Relaxed structures: amorphous SiO2/HfO2 with an oxide layer of 75% Gd and 25% Y

Each slab has the added oxide between SiO2 below and HfO2 above. Learned potentials melted, quenched and relaxed it. DFT then relaxed only its middle, for up to 12 steps.

A slab (Gd6Hf24O108Si24Y2), relaxed in r2SCAN:
164
Lattice="10.5 0 0 0 10.5 0 0 0 29" pbc="T T F"
O 4.816 9.271 5.029
O 5.303 1.534 5.156
O 7.318 10.379 5.241
O 2.946 6.941 5.253
O 1.127 8.597 5.343
O 5.71 4.229 5.457
Si 5.718 0.02 5.603
O 1.994 0.681 5.673
O 5.503 6.865 5.737
Si 4.252 7.87 5.745
O 0.053 6.23 5.82
Si 1.434 7.113 5.938
O 9.991 10.393 5.947
Si 5.011 2.874 6.038
O 3.381 3.003 6.004
O 7.854 5.862 5.955
O 0.699 2.908 6.113
O 8.59 2.023 6.23
Si 6.28 5.552 6.244
Si 1.025 9.971 6.172
Si 8.499 0.38 6.253
Si 2.096 2.129 6.429
Si 9.253 5.872 6.788
Si 9.8 2.844 6.96
O 5.594 0.103 7.226
O 3.852 8.416 7.212
O 9.397 4.352 7.326
O 5.571 2.79 7.582
O 1.685 7.072 7.558
O 1.512 9.627 7.702
O 8.112 10.235 7.696
O 6.005 5.307 7.845
O 2.183 1.842 8.033
O 9.069 6.907 8.051
Si 2.499 8.381 8.094
O 10.091 1.973 8.297
Si 6.66 10.375 8.408
Si 5.738 3.947 8.721
O 6.335 8.892 9.095
Si 0.949 1.822 9.158
O 6.511 1.034 9.465
O 7.118 3.786 9.56
Si 9.601 7.122 9.559
O 2.989 8.311 9.639
O 4.48 4.086 9.684
O 0.139 8.366 9.787
O 1.126 3.27 10.014
O 10.22 5.676 10.046
O 0.772 0.527 10.153
O 8.304 7.625 10.355
Si 6.895 8.399 10.516
Si 10.492 4.253 10.811
Si 0.413 9.567 10.886
O 9.23 3.27 11.001
Gd 5.166 1.149 11.091
Si 7.655 3.709 11.067
Gd 3.034 4.438 11.234
Si 3.146 8.467 11.278
O 6.116 7.25 11.431
O 6.908 9.697 11.486
O 7.855 5.199 11.712
O 1.722 9.126 11.726
O 4.312 9.508 11.719
O 3.811 2.628 11.945
O 9.672 9.57 11.943
O 6.672 2.832 11.987
O 3.357 7.011 12.023
O 0.826 4.631 12.142
Si 7.075 6.378 12.459
O 8.145 7.449 13.102
Si 8.964 8.923 13.282
Hf 5.985 9.645 13.264
O 5.387 0.942 13.453
O 6.04 5.626 13.486
Y 5.167 3.162 13.592
O 3.413 4.677 13.562
Hf 4.158 6.515 13.917
O 7.831 9.853 13.962
Y 1.104 5.001 14.304
O 10.17 8.69 14.328
O 5.342 8.152 14.431
O 2.416 6.838 14.891
O 0.708 3.182 15.392
O 10.283 6.284 15.35
Si 10.081 7.827 15.725
O 5.668 2.984 15.806
O 4.622 6.006 15.959
O 8.256 3.779 16.287
O 8.018 1.317 16.355
Gd 6.353 7.366 16.369
O 8.617 8.229 16.398
Hf 9.873 2.442 16.52
Si 7.078 2.643 16.505
O 0.884 8.404 16.657
Hf 2.767 7.27 16.779
O 4.292 8.49 17.054
Gd 4.756 4.313 17.648
O 10.327 0.802 17.804
Gd 8.239 9.953 17.895
O 3.028 5.715 18.024
O 9.492 5.869 18.024
O 6.734 2.994 18.09
O 6.459 5.695 18.1
O 6.193 0.441 18.265
O 9.862 3.248 18.277
O 2.988 0.195 18.39
O 6.64 8.354 18.49
Hf 1.063 9.749 18.463
Hf 8.264 4.532 18.567
Hf 4.766 9.611 18.706
O 2.022 7.987 18.879
O 9.858 8.973 19.036
O 4.474 2.766 19.33
Gd 10.136 6.939 19.688
Hf 6.489 1.76 19.803
Hf 6.271 6.834 19.839
Hf 2.936 1.641 19.883
Hf 9.996 1.922 19.851
O 1.323 2.72 19.894
Hf 3.007 6.555 19.893
O 4.566 8.034 19.958
O 8.196 0.518 20.093
O 8.208 3.051 20.124
O 1.129 0.218 20.28
O 4.77 5.511 20.267
O 8.07 5.835 20.26
O 4.758 0.382 20.383
O 1.315 5.689 20.398
O 2.965 1.558 21.954
O 6.46 1.554 21.955
O 9.965 1.553 21.96
O 2.967 6.808 21.961
O 6.462 6.804 21.964
O 9.962 6.804 21.964
O 2.959 4.281 22.156
O 6.461 4.28 22.155
O 9.965 4.277 22.155
O 2.961 9.532 22.159
O 6.463 9.527 22.154
O 9.962 9.528 22.151
Hf 1.211 0.144 22.441
Hf 4.713 0.142 22.442
Hf 8.211 0.143 22.441
Hf 1.212 5.393 22.448
Hf 4.711 5.394 22.449
Hf 8.214 5.394 22.446
Hf 2.961 2.805 23.541
Hf 6.46 2.807 23.539
Hf 9.962 2.808 23.542
Hf 2.962 8.058 23.546
Hf 6.463 8.056 23.546
Hf 9.962 8.06 23.543
O 1.22 1.512 23.914
O 4.713 1.512 23.913
O 8.205 1.515 23.911
O 1.218 6.764 23.918
O 4.712 6.761 23.923
O 8.214 6.764 23.919
O 1.21 3.952 23.974
O 4.708 3.952 23.97
O 8.213 3.954 23.966
O 1.208 9.205 23.968
O 4.713 9.202 23.967
O 8.213 9.205 23.967

A slab (Gd6Hf24O108Si24Y2), relaxed in r2SCAN:
164
Lattice="10.5 0 0 0 10.5 0 0 0 29" pbc="T T F"
O 3.835 1.949 5.293
O 5.42 7.312 5.292
O 4.566 9.791 5.375
O 4.214 4.76 5.54
O 7.179 9.641 5.453
O 2.009 0.063 5.726
O 2.869 7.014 5.831
O 0.617 8.298 5.784
O 9.753 10.49 5.785
Si 3.579 0.453 5.936
O 0.619 5.64 5.919
Si 5.799 8.831 5.858
Si 4.319 6.324 6.035
O 7.817 1.751 6.142
Si 3.627 3.347 6.139
Si 8.202 0.136 6.265
O 2.006 3.444 6.317
Si 0.658 9.84 6.281
O 9.778 3.491 6.427
Si 1.352 7.005 6.379
Si 0.667 4.243 6.749
Si 8.435 2.931 7.127
O 3.978 0.544 7.514
O 4.425 3.103 7.535
O 5.976 8.555 7.451
O 7.401 4.099 7.65
O 4.625 6.351 7.638
O 0.725 9.852 7.89
O 8.092 10.269 7.86
O 1.272 7.04 8.013
O 0.771 4.534 8.348
Si 4.677 1.736 8.373
O 8.822 2.155 8.494
Si 5.634 7.336 8.464
O 6.238 1.427 8.697
Si 7.788 0.97 8.908
O 6.863 6.361 8.914
Si 1.49 5.803 9.114
Si 7.241 4.8 9.159
Si 1.173 9.731 9.409
O 2.979 5.387 9.463
O 3.915 2.055 9.831
O 4.938 7.933 9.769
O 2.331 8.654 9.781
O 1.768 0.675 9.876
O 6.047 4.131 9.992
O 8.539 4.723 10.125
O 10.337 9.523 10.305
O 7.815 0.564 10.442
O 0.83 6.076 10.61
Si 3.753 8.628 10.595
Si 3.104 0.935 10.726
Gd 4.12 4.159 10.794
O 4.131 10.21 10.754
Si 10.179 9.658 11.896
Si 7.687 0.593 12.031
O 3.665 7.978 12.028
Gd 8.777 4.247 12.14
Si 1.275 5.504 12.086
O 2.718 1.463 12.207
O 0.374 4.21 12.437
O 2.846 5.273 12.433
O 9.501 8.283 12.406
O 9.236 0.359 12.47
O 6.679 9.929 12.529
O 7.322 2.106 12.575
O 1.089 9.933 12.617
O 4.946 3.432 12.725
O 0.907 6.656 13.214
Si 2.035 0.529 13.402
Si 6.222 2.987 13.507
Si 9.992 7.356 13.628
Y 3.828 6.874 13.729
O 7.187 4.296 13.852
O 8.826 6.263 13.948
O 6.178 7.579 13.976
Si 6.601 9.178 13.99
O 3.018 10.187 14.292
O 1.085 1.419 14.394
O 7.994 9.539 14.735
O 5.911 2.252 14.917
O 10.391 8.163 14.967
O 5.591 9.97 14.986
Hf 7.01 5.987 15.081
O 5.021 5.467 15.346
Gd 10.198 10.319 15.542
Gd 1.511 3.226 15.635
O 8.74 1.502 15.677
O 10.326 4.531 15.833
O 3.437 7.635 15.759
Hf 7.069 0.34 16.188
Y 3.651 9.858 16.3
Hf 5.176 3.377 16.463
O 3.267 4.224 16.555
Gd 10.142 6.647 16.591
O 6.922 4.549 16.745
O 7.879 6.815 16.692
O 3.682 1.705 16.82
Gd 8.771 3.302 16.841
Hf 3.689 6.18 17.018
O 1.349 9.83 17.041
O 8.56 9.91 17.225
O 6.609 2.018 17.326
O 5.865 9.831 17.548
O 1.018 2.426 17.647
O 1.714 6.18 17.571
O 5.281 6.415 18.143
O 4.838 3.467 18.522
O 9.506 5.473 18.525
Hf 7.177 5.993 18.54
Hf 3.163 2.326 18.617
O 10.207 8.09 18.642
O 3.463 9.255 18.586
O 8.815 2.475 18.859
Hf 1.404 9.383 18.961
Hf 8.672 9.358 19.053
Hf 6.52 2.386 19.284
Hf 0.806 5.887 19.324
O 10.165 0.148 19.383
O 4.687 1.142 19.427
Hf 0.132 2.072 19.396
Hf 5.195 9.767 19.351
O 7.421 7.759 19.62
O 2.026 0.887 19.694
O 1.751 4.023 19.684
O 7.133 4.284 19.704
O 7.215 0.415 19.773
O 1.903 7.551 19.842
O 0.696 2.391 21.396
O 5.941 2.407 21.395
O 0.699 5.894 21.397
O 5.944 5.897 21.395
O 0.692 9.4 21.39
O 5.943 9.394 21.387
O 3.22 2.401 21.594
O 8.469 2.4 21.589
O 3.223 5.898 21.59
O 8.475 5.895 21.584
O 3.22 9.399 21.582
O 8.466 9.396 21.594
Hf 2.104 0.648 21.876
Hf 7.357 0.649 21.876
Hf 2.107 4.149 21.882
Hf 7.354 4.149 21.879
Hf 2.107 7.649 21.874
Hf 7.356 7.644 21.876
Hf 4.691 2.4 22.98
Hf 9.941 2.396 22.978
Hf 4.692 5.899 22.98
Hf 9.94 5.894 22.977
Hf 4.69 9.398 22.971
Hf 9.943 9.395 22.975
O 0.734 0.644 23.35
O 5.983 0.65 23.343
O 5.984 7.649 23.347
O 0.734 7.651 23.344
O 3.543 0.647 23.402
O 8.794 0.649 23.403
O 0.734 4.144 23.352
O 8.793 4.149 23.406
O 3.543 4.152 23.411
O 5.985 4.151 23.354
O 8.794 7.641 23.403
O 3.544 7.652 23.401

A slab (Gd6Hf24O108Si24Y2), relaxed in r2SCAN:
164
Lattice="10.5 0 0 0 10.5 0 0 0 29" pbc="T T F"
O 3.696 0.195 5.123
O 1.957 2.213 5.16
O 0.95 10.071 5.209
O 6.264 9.827 5.323
O 7.103 7.134 5.496
O 8.821 9.131 5.506
Si 2.177 0.62 5.583
O 6.562 4.452 5.591
O 9.173 5.46 5.586
O 1.336 4.87 5.677
O 0.394 7.495 5.838
O 3.919 3.954 5.935
Si 5.102 0.3 5.979
Si 2.313 3.588 6.027
Si 7.601 5.665 6.033
Si 7.304 8.705 5.951
Si 10.387 9.056 5.994
O 5.554 1.892 6.099
Si 0.138 5.901 6.187
Si 5.445 3.518 6.393
O 2.238 0.575 7.191
O 10.259 9.547 7.536
O 4.855 10.169 7.463
O 2.057 3.175 7.574
O 6.982 8.707 7.564
O 7.612 5.646 7.655
O 0.058 5.784 7.802
O 5.776 3.847 7.983
Si 1.889 1.726 8.259
Si 5.565 8.991 8.329
O 4.657 7.613 8.368
O 0.335 1.472 8.655
Si 6.919 4.729 8.787
Si 10.296 10.442 8.865
O 2.418 5.968 9.007
Si 0.77 5.856 9.256
Si 3.486 7.146 9.424
O 8.817 0.238 9.496
O 2.872 1.565 9.498
O 8.13 3.903 9.463
O 2.665 8.492 9.721
O 5.807 9.534 9.839
O 6.094 5.419 9.945
O 0.139 4.623 10.123
O 0.409 7.207 10.088
O 0.573 9.82 10.111
Si 1.294 8.485 10.608
Si 9.214 4.01 10.685
Si 8.623 1.021 10.905
O 4.117 6.723 10.88
O 7.007 1.203 10.995
Si 5.854 0.069 11.082
Si 3.156 1.72 11.076
O 9.482 2.414 11.073
O 3.403 3.334 11.295
Si 5.488 5.964 11.297
O 4.491 0.83 11.363
O 6.572 7.043 11.812
O 2 1.182 12.017
O 8.591 4.696 11.986
O 9.143 0.263 12.239
O 1.613 8.459 12.166
O 6.264 9.658 12.412
O 5.11 4.91 12.476
Si 3.703 4.074 12.706
Si 6.48 8.13 12.965
O 2.57 5.204 13.188
Gd 0.388 1.569 13.252
O 0.231 3.848 13.602
O 3.755 2.923 13.805
Gd 2.565 7.691 13.845
O 7.754 8.192 13.947
O 5.204 7.706 13.951
Gd 8.493 4.21 14.111
Y 8.198 10.354 14.116
Si 1.245 4.957 14.263
O 7.93 2.079 14.467
O 0.802 6.516 14.477
O 10.198 10.425 14.744
O 1.415 1.774 15.36
Si 5.943 7.773 15.496
O 2.578 9.226 15.473
O 1.957 4.366 15.597
Hf 3.247 2.592 15.719
O 6.915 6.473 15.746
O 9.68 4.851 15.835
O 6.064 9.37 15.8
O 4.878 3.838 15.985
O 4.478 1.018 16.059
Gd 6.386 2.133 16.09
Gd 9.279 7.002 16.24
Hf 0.908 0.02 16.397
O 4.724 7.344 16.525
O 7.307 4.031 16.827
Hf 4.014 9.544 16.801
Y 0.443 3.526 17.051
Hf 5.511 5.328 17.127
O 10.424 8.906 17.051
O 2.588 0.292 17.567
O 10.358 1.416 17.62
O 2.664 2.972 17.689
O 8.039 8.16 17.817
O 7.058 1.765 18.1
O 10.225 6.59 18.213
O 3.806 5.512 18.296
O 3.203 8.53 18.485
O 6.841 5.842 18.647
Hf 7.481 3.732 18.747
O 5.437 3.799 18.719
O 9.579 4.037 18.892
O 5.765 9.611 18.949
Hf 9.823 8.58 18.956
Hf 3.505 3.556 19.282
Hf 6.795 7.717 19.301
Hf 3.096 6.867 19.522
O 0.63 10.023 19.537
Hf 10.08 1.226 19.627
O 8.532 10.209 19.576
Gd 2.793 0.014 19.73
Hf 6.699 0.661 19.683
O 1.838 4.851 19.675
Hf 0.034 5.557 19.84
O 4.64 1.848 20.112
O 1.399 2.025 20.166
O 8.245 2.243 20.221
O 1.167 7.389 20.195
O 4.887 7.357 20.227
O 8.54 7.446 20.237
O 3.093 0.839 21.82
O 6.598 0.839 21.82
O 10.096 0.838 21.821
O 3.101 6.089 21.82
O 6.602 6.089 21.817
O 10.098 6.088 21.819
O 3.102 3.366 22.02
O 6.603 3.367 22.017
O 10.101 3.367 22.018
O 3.101 8.618 22.014
O 6.599 8.617 22.012
O 10.101 8.616 22.014
Hf 1.35 2.255 22.306
Hf 4.853 2.256 22.305
Hf 8.351 2.254 22.306
Hf 1.351 7.505 22.302
Hf 4.85 7.505 22.3
Hf 8.35 7.505 22.299
Hf 3.102 4.84 23.407
Hf 6.603 4.844 23.404
Hf 10.101 4.84 23.406
Hf 3.099 10.092 23.405
Hf 6.599 10.089 23.404
Hf 10.099 10.091 23.404
O 1.348 0.886 23.779
O 4.847 0.887 23.776
O 8.349 0.887 23.781
O 1.35 3.694 23.834
O 4.854 3.697 23.831
O 8.351 3.697 23.831
O 1.351 6.136 23.775
O 4.853 6.137 23.774
O 8.35 6.14 23.777
O 1.349 8.945 23.827
O 4.85 8.945 23.828
O 8.348 8.946 23.824

A slab (Gd6Hf24O108Si24Y2), relaxed in r2SCAN:
164
Lattice="10.5 0 0 0 10.5 0 0 0 29" pbc="T T F"
O 8.274 3.358 5.146
O 6.327 1.685 5.227
O 5.627 4.313 5.461
O 10.084 5.055 5.555
O 4.597 10.316 5.587
O 1.891 0.118 5.686
Si 6.782 3.162 5.717
O 0.167 2.249 5.86
Si 9.652 3.538 6.001
O 1.067 7.062 6.008
O 9.02 7.674 6.027
O 9.786 10.264 5.987
O 7.184 9.766 6.089
Si 5.993 0.391 6.155
O 3.271 8.268 6.227
O 3.303 5.57 6.302
Si 3.222 9.884 6.307
Si 0.534 0.724 6.389
Si 10.114 6.482 6.365
Si 8.67 9.215 6.517
Si 4.653 4.762 6.726
Si 2.508 6.942 6.719
O 6.888 3.154 7.346
O 4.352 3.371 7.563
O 9.363 3.619 7.585
O 5.704 0.952 7.679
O 5.41 5.811 7.692
O 3.261 10.345 7.859
O 0.81 0.624 8.019
O 9.987 6.098 7.957
O 8.748 9.251 8.139
Si 5.638 2.513 8.152
O 2.224 7.022 8.312
Si 9.175 4.836 8.623
O 6.569 7.898 8.637
Si 2.168 0.381 8.909
O 7.698 5.417 8.887
Si 6.348 6.304 8.892
Si 7.787 8.763 9.36
O 5.724 2.865 9.703
O 2.662 1.611 9.823
Si 2.037 6.326 9.763
O 1.065 5.093 9.886
O 1.928 9.735 10.03
O 9.377 4.206 10.13
O 7.138 9.866 10.275
O 3.405 5.771 10.431
O 5.811 6.285 10.388
O 8.695 7.798 10.361
O 1.559 7.422 10.889
Si 0.029 4.745 11.122
O 4.011 8.252 11.084
Si 4.491 6.675 11.168
Si 2.416 8.758 11.166
Si 5.498 2.856 11.306
Si 2.784 1.691 11.468
O 3.902 2.869 11.629
O 6.315 1.614 11.867
O 10.065 6.129 11.908
Si 8.879 7.256 11.867
O 3.691 0.319 12.029
Gd 5.968 10.004 12.043
O 6.226 4.112 12.059
O 1.428 1.498 12.259
O 0.677 3.928 12.278
O 7.528 6.5 12.34
O 4.958 6.335 12.694
O 2.07 9.072 12.758
Si 6.413 5.476 12.869
O 9.351 8.244 13.047
Si 3.272 10.024 13.455
O 8.927 3.575 13.622
Hf 0.233 2.53 13.732
Gd 0.884 7.277 13.846
O 4.484 9.047 13.812
O 7.121 10.347 13.759
Gd 7.25 2.026 13.946
O 2.352 3.068 14.21
O 9.557 1.032 14.267
O 4.982 2.105 14.266
O 6.539 5.383 14.464
O 2.833 0.521 14.621
O 2.819 6.508 14.723
Si 3.497 2.055 14.789
Gd 8.77 9.559 14.892
Gd 5.016 7.141 14.981
Y 8.686 4.729 15.391
O 0.272 8.582 15.485
O 0.137 6.003 15.611
O 0.131 3.352 15.692
O 6.953 8.076 15.683
Gd 2.037 4.659 15.783
O 7.468 2.921 16.031
O 3.404 2.457 16.361
Hf 0.3 7.442 17.106
O 5.083 6.788 17.367
O 8.404 9.718 17.383
O 2.109 6.399 17.477
O 8.824 7.075 17.558
Hf 7.021 8.183 17.617
O 8.67 4.45 17.71
O 5.085 9.279 17.732
O 5.242 4.18 17.784
O 1.774 8.908 17.79
Y 10.322 2.879 17.852
Hf 7.019 3.073 17.922
O 1.885 3.817 17.939
Hf 3.515 7.871 18.122
Hf 3.759 2.796 18.23
O 5.584 1.695 18.399
O 0.267 0.896 18.457
O 8.397 1.878 18.737
Hf 8.878 0.014 19.139
O 3.216 1.096 19.109
O 0.168 6.582 19.136
Hf 8.806 5.719 19.248
O 6.966 6.761 19.236
Hf 5.107 0.001 19.276
Hf 1.763 5.334 19.302
Hf 5.34 5.542 19.263
Hf 1.641 10.27 19.251
O 3.551 6.569 19.588
O 6.986 9.615 19.637
O 6.989 4.226 19.739
O 3.573 4.077 19.812
O 10.479 4.148 19.754
O 3.502 9.202 19.768
O 10.414 9.319 19.819
O 1.74 0.053 21.388
O 5.241 0.056 21.39
O 8.732 0.057 21.39
O 1.74 5.304 21.393
O 5.242 5.308 21.395
O 8.733 5.308 21.395
O 1.744 2.777 21.584
O 5.245 2.78 21.59
O 8.743 2.781 21.587
O 1.743 8.027 21.586
O 5.243 8.029 21.59
O 8.742 8.03 21.588
Hf 3.493 3.893 21.875
Hf 6.993 3.898 21.878
Hf 10.493 3.893 21.876
Hf 3.495 9.142 21.873
Hf 6.992 9.147 21.876
Hf 10.493 9.141 21.872
Hf 1.743 1.305 22.971
Hf 5.244 1.307 22.975
Hf 8.742 1.308 22.974
Hf 1.743 6.556 22.976
Hf 5.244 6.557 22.979
Hf 8.741 6.558 22.979
O 3.492 0.011 23.344
O 10.491 0.012 23.341
O 3.493 5.262 23.349
O 10.492 5.262 23.347
O 6.991 0.013 23.351
O 3.492 2.452 23.401
O 6.994 2.454 23.402
O 10.495 2.453 23.401
O 6.991 5.264 23.357
O 3.492 7.704 23.403
O 6.994 7.706 23.404
O 10.494 7.704 23.401

A slab (Gd6Hf24O108Si24Y2), relaxed in r2SCAN:
164
Lattice="10.5 0 0 0 10.5 0 0 0 30" pbc="T T F"
O 10.432 10.447 5.498
O 2.629 0.649 5.599
O 0.204 5.222 5.596
O 7.85 9.579 5.621
O 2.8 4.302 5.715
O 0.784 2.546 5.776
O 5.471 4.987 5.827
O 8.093 5.905 5.787
O 9.876 7.841 5.949
O 6.049 7.687 5.98
O 5.212 10.276 5.995
Si 1.084 0.961 6.079
Si 1.238 4.073 6.177
Si 9.383 9.387 6.191
O 4.524 2.376 6.311
Si 6.55 6.152 6.294
Si 9.622 6.257 6.296
Si 4.257 4.004 6.411
Si 6.425 9.243 6.379
Si 4.026 0.804 6.467
O 1.032 0.646 7.667
O 1.184 4.244 7.789
O 9.28 9.691 7.796
O 6.723 6.075 7.888
O 9.85 6.064 7.915
O 3.598 0.367 8.001
O 4.113 4.438 7.968
O 6.734 9.429 7.981
Si 8.024 10.09 8.745
Si 2.177 0.593 8.789
O 7.815 1.216 8.835
Si 0.467 5.274 8.809
O 5.628 2.714 9.114
O 1.507 6.567 9.198
O 1.954 9.431 9.164
Si 4.612 3.963 9.418
Si 6.979 5.674 9.433
O 8.144 4.564 9.81
Si 6.584 1.703 9.934
Si 1.547 8.068 9.883
O 1.955 1.507 10.035
O 5.589 5.135 10.02
O 0.148 4.558 10.181
O 8.213 9.51 10.22
O 3.44 3.739 10.447
O 7.431 6.958 10.375
O 10.48 8.211 10.371
O 5.771 0.474 10.714
Si 9.268 4.332 10.997
Si 9.548 9.29 11.086
O 7.098 2.574 11.239
O 2.508 8.092 11.223
O 10.079 0.12 11.691
Gd 0.893 1.765 11.849
Si 8.016 6.89 11.857
O 9.65 3.133 11.963
O 9.008 5.612 12.053
Si 5.318 0.068 12.268
Y 3.299 4.718 12.3
O 8.868 8.268 12.343
O 4.585 6.438 12.422
O 5.676 8.994 12.61
Si 2.06 7.759 12.731
O 3.876 0.463 12.832
Si 6.541 2.655 12.758
O 1.647 6.171 12.752
O 5.113 3.457 12.978
O 7.005 6.721 13.078
O 0.723 8.678 13.066
O 6.277 1.102 13.237
Si 5.484 7.482 13.22
O 2.153 2.842 13.485
O 7.407 3.569 13.764
Si 9.854 8.356 13.829
O 2.892 8.005 14.086
Gd 8.899 4.982 14.477
O 0.157 1.65 14.565
Hf 5.51 4.761 14.647
O 3.561 4.934 14.627
O 9.921 6.937 14.557
O 9.251 9.523 14.712
Gd 4.188 1.543 14.824
Si 1.245 2.837 14.832
O 5.356 7.264 14.818
O 0.388 4.189 15.041
Gd 1.703 6.014 15.003
O 5.47 3.146 15.72
O 7.117 5.476 15.716
Hf 10.032 0.387 15.912
Y 3.949 8.43 16.011
O 4.873 10.371 16.027
O 2.165 2.538 16.155
O 1.3 10.011 16.311
O 8.292 1.04 16.694
O 2.556 6.853 16.715
Gd 7.185 3.093 17.254
O 8.819 4.885 17.415
Gd 6.731 10.074 17.505
Hf 7.317 6.403 17.588
O 8.226 8.234 17.599
O 5.599 7.91 17.684
O 0.204 1.257 17.87
O 1.006 4.773 18.117
O 6.075 4.887 18.133
O 0.395 8.238 18.143
O 5.916 1.541 18.178
Hf 1.771 2.826 18.214
Hf 1.515 10.012 18.276
Hf 1.762 6.694 18.487
O 2.99 8.706 18.509
O 2.731 1.049 18.814
O 3.532 3.404 18.887
O 8.507 2.975 19.211
Hf 9.651 4.737 19.279
Hf 9.31 8.27 19.339
O 3.45 6.306 19.387
O 8.397 6.41 19.373
O 8.303 10.139 19.36
Hf 9.44 1.266 19.525
Hf 4.627 8.038 19.481
Hf 4.598 1.572 19.604
Hf 4.85 4.728 19.691
O 0.52 2.908 19.897
O 5.353 10.036 19.89
O 0.313 6.494 19.963
O 0.315 10.067 19.989
O 5.87 6.586 20.176
O 5.571 3.048 20.46
O 9.605 4.723 21.54
O 4.261 8.335 21.479
O 9.551 1.247 21.619
O 4.263 5.074 21.624
O 9.514 8.242 21.599
O 1.581 8.287 21.708
O 4.393 1.322 21.765
O 1.659 4.825 21.767
O 1.599 1.169 21.853
Hf 0.759 3.033 21.995
Hf 0.552 6.488 22.013
Hf 5.585 9.982 22.001
O 6.854 4.526 22.057
Hf 0.47 9.984 22.077
Hf 5.795 6.352 22.184
O 6.83 8.378 22.228
O 6.904 0.894 22.653
Hf 5.706 2.831 23.143
Hf 3.069 8.26 23.122
Hf 8.433 4.712 23.241
Hf 3.188 4.961 23.276
Hf 8.491 8.053 23.279
Hf 3.121 1.074 23.375
Hf 8.666 1.374 23.374
O 2.345 3.038 23.445
O 9.929 3.037 23.52
O 9.739 6.464 23.583
O 1.925 6.578 23.611
O 4.417 6.79 23.558
O 4.364 9.797 23.57
O 7.298 6.404 23.702
O 1.814 9.921 23.684
O 9.337 9.948 23.727
O 7.516 2.984 24.083
O 4.877 4.317 24.062
O 4.646 1.764 24.382

A slab (Gd6Hf24O108Si24Y2), relaxed in r2SCAN:
164
Lattice="10.5 0 0 0 10.5 0 0 0 29" pbc="T T F"
O 8.019 7.15 5.061
O 6.321 9.27 5.167
O 5.318 6.712 5.313
O 8.17 0.663 5.517
O 4.869 4.063 5.454
Si 6.573 7.713 5.639
O 5.598 1.404 5.689
O 0.346 6.641 5.709
O 3.066 2.214 5.867
Si 6.651 0.181 5.954
O 2.818 5.676 5.96
O 0.367 1.914 6.105
Si 4.449 5.534 6.054
Si 9.285 6.987 6.1
Si 4.62 2.615 6.186
O 8.524 3.012 6.286
Si 9.27 1.555 6.382
O 1.88 10.378 6.432
Si 1.857 1.486 6.664
Si 1.638 6.504 6.71
O 9.398 8.479 6.752
O 8.886 5.684 6.982
O 2.342 7.92 7.03
O 6.735 7.722 7.259
Si 8.494 4.187 7.399
O 4.791 5.529 7.649
O 6.513 10.289 7.552
O 9.37 0.597 7.705
Si 1.972 9.331 7.665
O 4.869 2.918 7.788
Si 9.541 9.507 8.008
O 7.057 4.287 8.099
O 1.124 5.967 8.177
O 2.27 1.735 8.252
O 9.59 3.572 8.427
Si 5.484 4.293 8.444
Si 6.81 8.898 8.369
O 0.569 9.319 8.502
O 3.149 9.835 8.657
O 8.361 9.008 8.969
Si 2.558 0.712 9.517
Si 1.124 5.661 9.741
O 5.984 8.731 9.722
Si 10.132 3.857 9.935
O 1.311 4.04 9.939
O 5.39 4.113 10.012
O 9.983 5.581 10.153
O 3.743 1.286 10.427
O 6.494 6.38 10.48
O 1.233 0.564 10.56
O 1.812 6.545 10.873
Si 6.563 7.914 11.019
O 9.658 3.024 11.16
Si 6.048 5.021 11.185
O 8.04 8.124 11.575
Gd 10.051 7.5 11.729
Si 0.453 0.318 12.021
Si 4.052 1.363 12.016
O 4.784 5.162 12.149
O 9.318 0.24 12.154
O 7.159 4.372 12.174
O 5.489 8.217 12.204
O 5.536 1.707 12.387
O 0.922 9.281 12.486
Y 2.743 5.279 12.574
O 3.218 2.717 12.686
O 3.383 0.103 12.764
O 0.924 1.447 13.133
Gd 9.114 3.772 13.14
O 10.058 6.084 13.264
Si 8.321 0.363 13.546
Gd 5.635 3.475 13.639
O 6.916 9.933 13.612
Si 5.922 8.664 13.711
O 8.005 1.941 13.751
Si 2.005 2.477 13.809
O 1.34 3.972 13.816
Hf 2.523 9.2 13.845
O 2.447 7.091 13.98
O 4.12 4.98 14.483
O 6.417 7.327 14.525
O 4.462 8.748 14.524
O 9.208 10.189 14.709
O 2.661 2.028 15.214
Y 0.626 5.865 15.151
O 9.555 4.297 15.336
O 6.816 4.358 15.338
Hf 4.21 6.671 15.303
O 1.776 9.878 15.45
Gd 7.651 6.539 16.139
O 9.909 7.327 16.358
O 2.66 6.048 16.465
Gd 10.179 9.82 16.516
O 0.321 1.635 16.765
Si 6.813 3.665 16.8
O 7.788 2.333 16.964
Hf 9.722 3.223 16.984
O 5.407 6.693 17.01
Hf 2.388 1.27 17.077
O 5.366 3.599 17.444
O 0.304 4.917 17.503
O 7.844 4.758 17.588
O 8.191 10.19 17.893
O 1.498 10.102 18.001
O 4.19 0.837 18.054
O 2.523 3.062 18.077
Hf 2.228 5.114 18.098
O 8.082 7.326 18.298
Hf 10.028 6.723 18.395
O 1.488 6.89 18.875
Hf 8.049 1.407 19.032
O 9.315 3.003 19
Hf 5.105 6.807 18.962
O 3.616 8.268 19.085
O 10.124 8.503 19.325
Gd 4.555 3.076 19.386
O 3.712 5.312 19.407
O 6.109 8.434 19.494
Hf 1.638 8.95 19.544
Hf 8.116 9.036 19.506
Hf 4.67 9.961 19.467
Hf 8.003 4.468 19.643
O 6.758 2.879 19.65
O 6.496 0.321 19.996
O 6.361 5.619 20.015
O 9.63 5.614 20.017
O 2.862 0.055 20.15
O 9.385 0.354 20.052
O 1.103 4.242 21.662
O 4.598 4.243 21.665
O 8.108 4.245 21.665
O 1.098 9.493 21.657
O 4.608 9.494 21.658
O 8.102 9.495 21.657
O 1.107 1.521 21.846
O 4.601 1.522 21.851
O 8.104 1.521 21.851
O 1.104 6.767 21.855
O 4.603 6.769 21.853
O 8.101 6.77 21.853
Hf 2.853 0.404 22.136
Hf 6.353 0.404 22.139
Hf 9.854 0.402 22.138
Hf 2.853 5.65 22.148
Hf 6.352 5.653 22.145
Hf 9.852 5.651 22.148
Hf 1.105 2.986 23.244
Hf 4.602 2.986 23.246
Hf 8.106 2.986 23.244
Hf 1.103 8.237 23.242
Hf 4.604 8.238 23.242
Hf 8.103 8.241 23.242
O 2.849 4.277 23.621
O 6.353 4.28 23.616
O 9.857 4.279 23.622
O 2.85 9.527 23.604
O 6.355 9.533 23.614
O 9.852 9.531 23.613
O 2.853 1.833 23.671
O 6.353 1.84 23.667
O 9.856 1.837 23.664
O 2.855 7.087 23.674
O 6.351 7.09 23.671
O 9.851 7.089 23.67
